Relaxed structures: amorphous Fe68P17Si15

A learned potential made each cell by melting and quenching, and DFT then relaxed it at 0 K.

A cell of the glass, with its volume free (Fe66P16Si15), relaxed in r2SCAN:
97
Lattice="10.4366 0 0 0 10.4366 0 0 0 10.4366" pbc="T T T"
Fe 2.97 6.472 0.044
Fe 8.13 7.052 0.049
Fe 1.325 0.318 0.073
Fe 6.87 1.905 0.231
Fe 6.979 4.467 0.203
P 4.927 3.156 0.345
Si 2.004 2.662 0.357
Fe 9.842 8.881 0.383
Fe 5.799 7.392 0.775
Fe 3.742 9.396 0.915
Fe 8.783 0.5 1.02
Fe 4.626 5.15 1.239
P 7.548 9.032 1.389
Si 4.917 1.073 1.542
Fe 0.636 4.575 1.535
P 9.967 6.808 1.813
Fe 1.6 8.446 1.79
Fe 0.383 2.098 2.01
Si 8.364 2.565 2.04
Fe 8.638 4.882 1.985
Fe 2.597 0.813 2.053
P 0.402 10.308 2.125
P 6.49 5.589 2.239
P 2.602 5.497 2.319
Fe 3.877 7.358 2.327
Fe 3.092 3.31 2.537
Fe 5.996 3.302 2.5
Fe 6.914 0.644 2.588
Fe 7.852 7.246 2.693
Fe 5.594 9.073 2.781
Fe 10.017 8.545 3.277
Fe 9.249 0.734 3.435
Si 3.167 9.361 3.492
Fe 4.391 1.12 3.752
P 1.224 2.733 3.862
Fe 4.489 5.412 3.892
Fe 9.441 3.496 4.022
Fe 9.977 5.825 3.959
Fe 1.988 7.027 3.958
Fe 1.426 0.424 4.207
Fe 7.894 9.303 4.195
Fe 7.153 2.272 4.385
P 4.577 3.209 4.404
Fe 7.33 5.024 4.369
P 6.43 7.308 4.376
Fe 2.149 4.561 4.648
P 6.056 0.154 4.8
Fe 4.288 7.859 4.752
P 0.213 7.762 5.193
P 9.165 1.528 5.434
Fe 2.704 2.208 5.531
Fe 8.488 7.186 5.532
Fe 9.953 9.785 5.68
Si 3.19 6.183 5.84
Fe 3.809 10.231 5.837
Fe 0.349 3.025 6.007
Si 9.029 5.008 6.106
Fe 6.236 8.775 6.116
Fe 2.008 8.525 6.243
Fe 5.551 1.923 6.288
Fe 0.72 5.916 6.251
Fe 5.626 6.301 6.271
Fe 7.581 0.326 6.429
Fe 4.182 4.005 6.465
P 6.338 4.284 6.467
Si 1.386 0.458 6.635
Fe 8.002 3.015 6.654
Si 4.229 8.131 7.121
P 8.394 8.774 7.061
Si 2.012 4.137 7.245
Fe 9.583 1.285 7.607
Si 3.688 1.719 7.637
Fe 10.021 4.054 7.975
Fe 5.21 10.183 8.015
Fe 3.365 6.034 8.062
Si 1.349 7.052 8.149
Fe 9.346 6.851 8.194
Fe 7.43 5.276 8.274
Fe 0.329 9.25 8.311
Fe 2.779 9.919 8.316
Si 7.004 1.155 8.397
Fe 6.573 7.697 8.37
Fe 1.399 2.07 8.457
Fe 5.734 3.177 8.535
Si 8.143 3.115 8.988
Fe 3.491 3.765 9.148
Fe 8.067 9.564 9.118
Si 5.257 5.757 9.383
Fe 4.354 8.174 9.433
P 9.821 0.5 9.546
Fe 1.27 4.715 9.522
Fe 3.806 1.213 9.924
Si 9.331 5.038 10.039
P 1.981 8.599 9.998
Fe 10.059 2.641 10.219
Fe 0.436 6.887 10.239
Fe 6.038 10.004 10.391

A cell of the glass, with its volume free (Fe70P18Si15), relaxed in r2SCAN:
103
Lattice="10.6498 0 0 0 10.6498 0 0 0 10.6498" pbc="T T T"
Fe 8.749 7.834 0.135
Si 8.335 10.365 0.163
Fe 2.561 0.589 0.328
Fe 5.951 3.169 0.342
P 4.105 9.629 0.334
P 2.282 4.148 0.422
Fe 6.236 9.414 0.629
Fe 8.222 5.071 0.689
Si 0.32 7.006 0.921
P 4.2 1.953 1.052
Fe 10.309 3.279 1.06
Fe 2.179 8.69 1.074
Fe 4.6 7.503 1.187
Fe 10.34 9.369 1.268
P 0.777 1.19 1.546
Fe 6.546 0.907 1.835
Fe 6.957 7.098 1.844
Fe 9.192 1.09 1.863
Fe 3.812 4.828 1.993
Fe 2.339 2.636 2.116
Si 6.113 4.916 2.074
Fe 1.091 5.098 2.147
P 2.742 6.764 2.213
Fe 7.804 3.188 2.28
Fe 4.167 0.076 2.383
Fe 8.149 9.453 2.384
Fe 9.254 6.99 2.518
P 9.513 4.663 2.734
Fe 5.136 2.754 2.892
Si 5.804 8.987 2.875
Fe 0.878 7.787 3.087
Fe 1.689 10.36 3.104
Fe 3.354 8.465 3.531
Fe 5.076 6.626 3.601
Fe 0.169 1.7 3.68
Fe 7.984 1.305 3.805
P 1.589 3.722 4.001
Fe 7.586 5.4 4.016
Fe 10.014 9.917 3.96
Fe 2.607 5.851 4.223
Fe 7.416 7.822 4.19
Fe 3.104 1.95 4.343
Fe 5.518 0.817 4.392
Si 4.318 4.299 4.361
P 6.623 3.107 4.544
Fe 10.649 5.502 4.575
Fe 8.881 3.364 4.745
Si 9.747 7.655 4.731
P 3.357 10.424 4.729
Si 7.602 10.031 4.842
Fe 5.22 9.116 5.128
Fe 1.332 8.367 5.325
Si 9.467 1.098 5.643
Si 3.623 7.444 5.611
Fe 1.195 0.207 5.732
Fe 0.435 2.825 5.793
Si 6.135 6.597 5.772
Fe 2.793 3.736 5.988
Fe 7.044 1.64 6.196
P 1.76 5.651 6.218
Fe 8.388 6.501 6.203
P 9.518 4.65 6.421
Fe 9.569 9.392 6.42
Fe 7.22 8.564 6.633
Fe 4.02 1.208 6.685
Fe 7 4.336 6.687
Fe 4.346 5.528 6.662
Fe 3.179 9.461 6.808
Fe 10.618 6.783 6.954
P 5.873 10.39 6.961
Si 4.766 3.381 7.276
P 2.04 2.31 7.439
Fe 8.904 2.77 7.488
Fe 4.941 8.064 7.541
Si 0.973 9.1 7.601
Fe 2.343 7.064 7.738
Fe 0.01 1.026 7.751
Fe 0.689 4.247 7.776
Si 8.768 7.645 8.225
Fe 6.639 6.432 8.258
Si 8.284 0.707 8.412
Fe 6.451 2.304 8.405
Fe 2.28 0.374 8.483
Fe 9.04 5.322 8.633
Fe 2.957 4.383 8.719
P 4.226 6.355 8.82
Fe 6.984 9.243 8.879
Fe 4.631 10.347 8.863
Fe 9.658 9.596 9.015
Fe 4.097 2.158 9.309
P 7.001 4.329 9.259
Fe 0.355 7.416 9.312
Fe 2.908 8.595 9.336
P 10.046 3.195 9.412
Fe 1.575 2.556 9.707
P 1.02 9.733 9.991
Fe 0.441 5.124 10.111
Si 6.212 0.862 10.156
Fe 10.33 0.957 10.239
P 6.539 7.45 10.308
Fe 8.176 2.299 10.456
Fe 5.4 5.551 10.538
Fe 2.663 6.309 10.542

A cell of the glass, with its volume free (Fe66P16Si15), relaxed in r2SCAN:
97
Lattice="10.4414 0 0 0 10.4414 0 0 0 10.4414" pbc="T T T"
P 2.828 9.21 0.112
Fe 1.412 0.532 0.227
Si 1.659 6.118 0.324
Fe 4.874 3.395 0.377
Fe 7.037 5.391 0.405
Si 4.686 5.868 0.492
Fe 8.282 8.102 0.655
Fe 9.646 5.955 0.835
Fe 0.799 8.276 0.832
Fe 6.372 1.01 0.928
Si 2.657 2.585 0.911
Fe 9.786 1.848 0.966
P 8.27 0.017 1.056
Fe 0.649 4.027 1.117
Si 5.701 9.322 1.163
Fe 3.852 0.456 1.341
Fe 3.491 7.556 1.546
Fe 3.086 4.759 1.732
Fe 6.034 7.229 1.868
Fe 8.219 3.819 2.002
P 6.183 2.714 2.163
Fe 10.116 10.008 2.312
Fe 1.369 1.448 2.506
P 7.887 6.069 2.467
Fe 2.056 9.38 2.493
Fe 5.684 4.883 2.611
Si 9.775 7.706 2.58
Fe 1.469 6.627 2.666
Fe 3.975 2.765 2.927
Fe 7.51 9.242 2.896
Fe 8.055 1.452 2.96
P 10.068 3.001 3.017
Fe 10.01 5.287 3.321
Fe 4.641 8.823 3.272
Fe 5.642 0.699 3.394
Si 3.304 0.578 3.635
Fe 3.93 6.218 3.62
P 2.041 4.628 3.707
Fe 6.753 7.16 4.174
Fe 6.34 3.087 4.304
P 2.635 8.045 4.29
P 9.193 9.985 4.389
Fe 9.934 1.539 4.55
Fe 2.058 2.511 4.515
Fe 7.813 4.904 4.536
Fe 0.285 8.169 4.67
Si 6.26 9.317 4.882
Fe 1.446 10.312 4.864
Si 5.582 5.42 5.087
Fe 3.759 4.072 5.155
Si 4.671 1.925 5.299
Fe 10.362 4.015 5.334
Si 9.256 6.422 5.342
Fe 1.45 5.977 5.519
Fe 4.646 7.673 5.568
Si 8.283 2.785 5.682
Fe 4.122 10.064 5.657
Fe 6.839 0.935 5.784
Fe 8.36 8.63 5.877
P 0.779 1.874 6.215
Fe 2.406 8.214 6.547
Fe 6.175 3.812 6.628
Fe 2.878 1.664 6.659
Fe 6.925 6.54 6.844
P 0.29 9.333 6.772
Fe 3.714 5.684 6.907
Fe 8.698 4.753 7.052
Fe 8.726 0.195 7.226
Fe 6.154 9.227 7.236
Fe 1.723 3.917 7.282
Fe 10.148 7.215 7.257
Fe 5.176 1.074 7.488
Fe 9.927 2.86 7.634
Si 4.129 3.425 7.634
P 4.845 7.474 7.799
P 3.137 10.213 7.782
Fe 7.472 2.252 7.989
Si 1.755 6.35 7.987
Fe 0.924 0.794 8.211
P 8.063 8.335 8.188
P 7.103 4.314 8.707
Fe 1.441 8.834 8.715
Fe 5.268 5.412 8.775
Fe 0.146 5.029 9.006
Fe 8.239 6.249 9.037
P 9.214 1.454 9.186
Fe 3.296 1.882 9.185
Fe 7.276 10.235 9.248
Fe 3.352 7.244 9.432
P 5.764 1.738 9.466
Si 0.979 2.813 9.523
Fe 2.914 4.458 9.539
Si 10.123 7.483 9.512
Fe 4.79 9.966 9.5
Fe 6.147 7.722 9.708
Fe 8.909 3.683 9.943
Fe 9.806 9.913 9.967

A cell of the glass, with its volume free (Fe70P18Si15), relaxed in r2SCAN:
103
Lattice="10.6557 0 0 0 10.6557 0 0 0 10.6557" pbc="T T T"
Fe 4.301 7.731 0.038
Fe 5.252 0.578 0.109
Fe 8.838 2.368 0.285
Fe 0.653 2.72 0.29
Fe 7.134 4.094 0.321
Fe 1.831 7.879 0.446
Fe 10.036 6.618 0.553
P 5.875 9.153 0.576
Fe 1.238 10.333 0.788
Fe 3.105 1.273 1.094
P 6.874 1.764 1.104
Fe 4.914 3.057 1.181
Fe 8.11 8.334 1.181
Fe 9.549 0.11 1.638
Fe 3.246 5.561 1.578
Fe 7.879 5.949 1.698
P 10.48 8.695 1.677
P 2.664 3.413 1.792
Fe 3.899 9.694 1.831
Fe 9.964 4.332 1.898
Fe 5.643 7.333 1.912
P 1.036 5.774 2.073
Si 5.613 5.026 2.153
P 3.326 7.646 2.314
Fe 6.892 10.25 2.31
P 9.501 2.174 2.463
Fe 1.034 2.098 2.551
Fe 7.509 3.507 2.813
Si 2.17 0.114 3.038
Fe 5.782 1.546 3.081
Fe 10.066 6.957 3.064
P 7.025 8.096 3.4
Fe 8.995 9.191 3.454
Fe 3.443 2.11 3.598
Fe 1.599 4.318 3.775
P 8.73 5.315 3.798
Fe 8.348 0.958 4.033
Fe 6.532 6.046 4.018
Fe 2.012 6.762 3.991
Si 4.468 10.458 4.006
Fe 0.104 0.164 4.13
Fe 4.653 8.101 4.059
Fe 5.347 3.763 4.25
Si 4.108 5.697 4.212
Fe 9.883 3.352 4.413
Fe 2.436 9.045 4.703
Si 1.337 2.219 4.806
Fe 6.734 9.869 4.815
P 6.927 2.438 4.886
Si 0.102 8.234 4.871
Fe 8.35 7.386 5.151
Fe 5.013 1.383 5.611
Fe 3.364 3.56 5.567
Fe 7.651 4.467 5.628
Fe 2.769 0.649 5.735
Fe 10.238 5.848 5.697
P 1.901 5.484 5.848
Si 8.955 9.987 5.759
Si 5.934 7.4 5.879
Fe 10.1 1.459 6.153
Fe 3.566 7.109 6.241
Fe 4.791 9.448 6.19
Fe 5.432 5.167 6.441
Fe 0.58 9.935 6.446
Fe 0.918 3.665 6.595
P 9.368 3.635 6.718
Fe 7.822 1.873 6.823
Fe 1.244 7.457 6.821
Fe 7.26 8.835 7.047
Si 2.736 9.289 7.07
Si 7.799 6.337 7.217
P 6.269 0.243 7.267
Fe 5.523 2.936 7.272
Fe 9.631 8.05 7.404
P 1.184 1.097 7.545
Fe 3.06 2.471 7.688
Fe 3.293 5.011 7.654
Fe 4.099 0.343 8.148
Fe 8.815 10.571 8.164
Fe 7.672 4.199 8.284
Fe 10.188 5.325 8.256
Fe 5.5 6.835 8.321
Fe 10.042 2.474 8.565
Fe 2.997 7.657 8.702
P 1.329 3.739 8.8
Fe 1.156 9.618 8.846
Fe 5.655 9.362 8.958
Si 0.594 7.265 9.102
Fe 7.111 1.969 9.235
Fe 5.374 4.352 9.193
P 7.844 8.545 9.168
P 4.574 2.234 9.449
Fe 2.024 1.23 9.585
Fe 8.268 6.39 9.573
Si 3.604 5.777 9.904
Si 10.167 0.629 10.014
Fe 9.855 8.923 10.13
Si 3.285 9.81 10.14
Fe 3.002 3.59 10.221
P 9.363 4.471 10.281
Fe 1.193 5.324 10.442
Fe 7.752 10.52 10.548
Si 6.16 6.238 10.571
